Relaxed structures from a DFT study of B at the Σ3 (112)[1-10] symmetric tilt grain boundary in fcc Ir

They can include metastable forms and reference structures, such as a clean host or a free molecule. Learned potentials proposed many of the starting structures, and made any amorphous part.

A slab (BIr128), relaxed in r2SCAN with the first 16 atoms held:
129
Lattice="5.4376 6.6597 0 -5.4376 6.6597 0 0 0 37.24" pbc="T T F"
Ir -2.042 2.775 17.245
Ir 0.677 2.776 17.245
Ir -2.042 9.435 17.245
Ir 0.677 9.435 17.245
Ir -3.402 4.942 18.081
Ir -0.683 4.942 18.081
Ir 2.036 4.942 18.081
Ir -0.683 11.602 18.081
Ir -0.683 1.612 19.157
Ir -3.402 8.273 19.157
Ir -0.683 8.272 19.157
Ir 2.036 8.272 19.157
Ir -4.761 6.105 19.993
Ir -2.042 6.105 19.993
Ir 0.677 6.106 19.993
Ir 3.396 6.105 19.993
Ir 0.638 5.088 6.441
Ir 3.427 5.087 6.441
B 2.032 3.536 6.458
Ir -2.029 5.082 6.489
Ir 0.658 11.741 6.491
Ir -3.404 7.17 7.187
Ir -0.676 7.235 7.21
Ir 2.033 7.228 7.196
Ir 4.744 7.234 7.209
Ir 0.649 2.74 7.795
Ir -2.039 2.76 7.842
Ir -2.022 9.401 7.797
Ir 0.667 9.421 7.841
Ir -3.405 4.984 8.71
Ir -0.688 4.99 8.715
Ir 2.033 5 8.742
Ir -0.684 11.65 8.716
Ir 0.675 7.241 9.519
Ir 3.391 7.241 9.52
Ir -4.764 7.251 9.515
Ir -2.045 7.25 9.516
Ir -0.688 2.79 10.244
Ir 2.034 2.783 10.246
Ir -0.68 9.449 10.245
Ir 2.034 9.45 10.23
Ir -2.044 4.991 11.045
Ir 0.673 4.991 11.038
Ir 3.396 4.991 11.038
Ir 0.675 11.651 11.044
Ir -3.403 7.211 11.848
Ir -0.686 7.211 11.851
Ir 2.034 7.21 11.853
Ir 4.755 7.21 11.851
Ir -2.049 2.785 12.593
Ir 0.674 2.788 12.585
Ir -2.041 9.448 12.585
Ir 0.683 9.445 12.593
Ir -3.404 5.009 13.41
Ir -0.684 5.005 13.405
Ir 2.034 5.006 13.411
Ir -0.685 11.665 13.405
Ir -4.761 7.215 14.213
Ir -2.042 7.215 14.213
Ir 0.676 7.214 14.213
Ir 3.396 7.214 14.214
Ir -0.681 2.772 14.917
Ir 2.036 2.772 14.919
Ir -0.685 9.431 14.917
Ir 2.035 9.431 14.917
Ir -2.042 5.004 15.783
Ir 0.677 5.003 15.781
Ir 3.396 5.003 15.781
Ir 0.678 11.664 15.784
Ir -3.402 7.196 16.608
Ir -0.683 7.198 16.607
Ir 2.036 7.197 16.609
Ir 4.755 7.198 16.606
Ir -0.683 3.867 20.628
Ir 2.036 3.867 20.629
Ir -0.683 10.527 20.629
Ir 2.036 10.527 20.628
Ir 0.677 1.673 21.456
Ir -2.042 8.333 21.456
Ir 0.677 8.333 21.456
Ir 3.396 8.333 21.456
Ir -3.402 6.102 22.32
Ir -0.683 6.102 22.321
Ir 2.035 6.102 22.32
Ir 4.754 6.101 22.321
Ir -2.043 3.885 23.022
Ir 0.676 3.885 23.022
Ir -2.042 10.545 23.022
Ir 0.676 10.545 23.022
Ir -0.685 1.677 23.829
Ir -3.404 8.337 23.829
Ir -0.685 8.337 23.829
Ir 2.034 8.337 23.829
Ir -4.762 6.118 24.653
Ir -2.043 6.118 24.653
Ir 0.676 6.118 24.653
Ir 3.395 6.118 24.653
Ir -0.684 3.882 25.384
Ir 2.034 3.882 25.384
Ir -0.684 10.541 25.384
Ir 2.034 10.541 25.384
Ir 0.675 1.662 26.197
Ir -2.044 8.322 26.196
Ir 0.675 8.322 26.197
Ir 3.394 8.322 26.197
Ir -3.404 6.117 27.006
Ir -0.685 6.117 27.006
Ir 2.033 6.117 27.006
Ir 4.752 6.117 27.006
Ir -2.045 3.912 27.71
Ir 0.673 3.912 27.71
Ir -2.045 10.572 27.71
Ir 0.673 10.572 27.71
Ir -0.686 1.655 28.523
Ir -3.405 8.315 28.522
Ir -0.686 8.315 28.523
Ir 2.032 8.315 28.523
Ir -4.763 6.098 29.402
Ir -2.045 6.098 29.402
Ir 0.674 6.098 29.402
Ir 3.393 6.098 29.403
Ir -0.685 3.899 30.028
Ir 2.033 3.899 30.028
Ir -0.685 10.559 30.028
Ir 2.033 10.559 30.028
Ir 0.674 1.769 30.744
Ir -2.045 8.428 30.744
Ir 0.674 8.428 30.744
Ir 3.393 8.428 30.744

A slab (BIr128), relaxed in r2SCAN with the first 16 atoms held:
129
Lattice="5.4376 6.6597 0 -5.4376 6.6597 0 0 0 37.24" pbc="T T F"
Ir -2.042 2.775 17.245
Ir 0.677 2.776 17.245
Ir -2.042 9.435 17.245
Ir 0.677 9.435 17.245
Ir -3.402 4.942 18.081
Ir -0.683 4.942 18.081
Ir 2.036 4.942 18.081
Ir -0.683 11.602 18.081
Ir -0.683 1.612 19.157
Ir -3.402 8.273 19.157
Ir -0.683 8.272 19.157
Ir 2.036 8.272 19.157
Ir -4.761 6.105 19.993
Ir -2.042 6.105 19.993
Ir 0.677 6.106 19.993
Ir 3.396 6.105 19.993
Ir -2.045 5.101 6.497
Ir 0.674 5.101 6.497
Ir 3.393 5.101 6.497
Ir 0.674 11.761 6.497
Ir -3.404 7.232 7.212
Ir -0.685 7.231 7.212
Ir 2.034 7.231 7.212
Ir 4.752 7.231 7.212
Ir -2.045 2.771 7.837
Ir 0.674 2.771 7.837
Ir -2.045 9.431 7.837
Ir 0.674 9.431 7.837
Ir -3.405 4.987 8.717
Ir -0.686 4.987 8.717
Ir 2.033 4.987 8.717
Ir -0.686 11.647 8.717
Ir -4.764 7.244 9.53
Ir -2.045 7.244 9.53
Ir 0.674 7.245 9.53
Ir 3.392 7.244 9.53
Ir -0.685 2.789 10.233
Ir 2.034 2.789 10.233
Ir -0.685 9.449 10.233
Ir 2.034 9.449 10.233
Ir -2.044 4.994 11.043
Ir 0.675 4.994 11.043
Ir 3.394 4.994 11.043
Ir 0.675 11.654 11.043
Ir -3.403 7.213 11.855
Ir -0.684 7.213 11.855
Ir 2.034 7.213 11.855
Ir 4.753 7.213 11.855
Ir -2.043 2.79 12.586
Ir 0.676 2.79 12.586
Ir -2.043 9.449 12.586
Ir 0.676 9.449 12.586
Ir -3.404 5.008 13.41
Ir -0.685 5.008 13.41
Ir 2.034 5.008 13.41
Ir -0.685 11.668 13.41
Ir -4.761 7.216 14.217
Ir -2.042 7.216 14.217
Ir 0.676 7.216 14.217
Ir 3.395 7.216 14.217
Ir -0.683 2.773 14.918
Ir 2.035 2.773 14.918
Ir -0.683 9.433 14.918
Ir 2.035 9.432 14.918
Ir -2.042 5.004 15.783
Ir 0.677 5.004 15.783
Ir 3.396 5.004 15.782
Ir 0.677 11.663 15.782
Ir -3.402 7.197 16.61
Ir -0.683 7.197 16.61
Ir 2.036 7.197 16.61
Ir 4.755 7.197 16.61
Ir -0.682 3.868 20.631
Ir 2.036 3.868 20.63
Ir -0.684 10.528 20.631
Ir 2.036 10.526 20.632
Ir 0.676 1.673 21.457
Ir -2.041 8.333 21.457
Ir 0.679 8.334 21.459
Ir 3.394 8.335 21.459
Ir -3.403 6.102 22.318
Ir -0.683 6.103 22.32
Ir 2.035 6.101 22.318
Ir 4.754 6.103 22.32
Ir -2.04 3.887 23.021
Ir 0.677 3.886 23.022
Ir -2.043 10.546 23.022
Ir 0.674 10.547 23.022
Ir -0.68 1.677 23.832
Ir -3.404 8.338 23.832
Ir -0.689 8.337 23.832
Ir 2.034 8.338 23.831
Ir -4.761 6.12 24.651
Ir -2.043 6.12 24.651
Ir 0.676 6.116 24.655
Ir 3.394 6.117 24.654
Ir -0.687 3.885 25.38
Ir 2.034 3.883 25.385
Ir -0.683 10.545 25.38
Ir 2.034 10.548 25.394
Ir 0.675 1.667 26.2
Ir -2.044 8.327 26.2
Ir 0.682 8.321 26.18
Ir 3.387 8.321 26.181
Ir -3.405 6.111 26.997
Ir -0.684 6.122 27.002
Ir 2.034 6.119 27.009
Ir 4.751 6.122 27.002
Ir -2.036 3.909 27.709
Ir 0.678 3.904 27.727
Ir -2.049 10.564 27.727
Ir 0.664 10.569 27.709
Ir -0.67 1.673 28.515
Ir -3.404 8.307 28.537
Ir -0.701 8.334 28.514
Ir 2.031 8.324 28.516
Ir -4.755 6.105 29.387
Ir -2.054 6.106 29.387
Ir 0.668 6.108 29.402
Ir 3.398 6.109 29.403
Ir -0.722 3.918 30.014
Ir -0.649 10.578 30.014
Ir 2.034 10.563 30.03
Ir 2.033 3.989 30.065
Ir 0.693 8.437 30.749
Ir 3.373 8.436 30.747
Ir 0.561 1.653 30.821
Ir -1.932 8.311 30.819
B 2.035 2.718 31.631
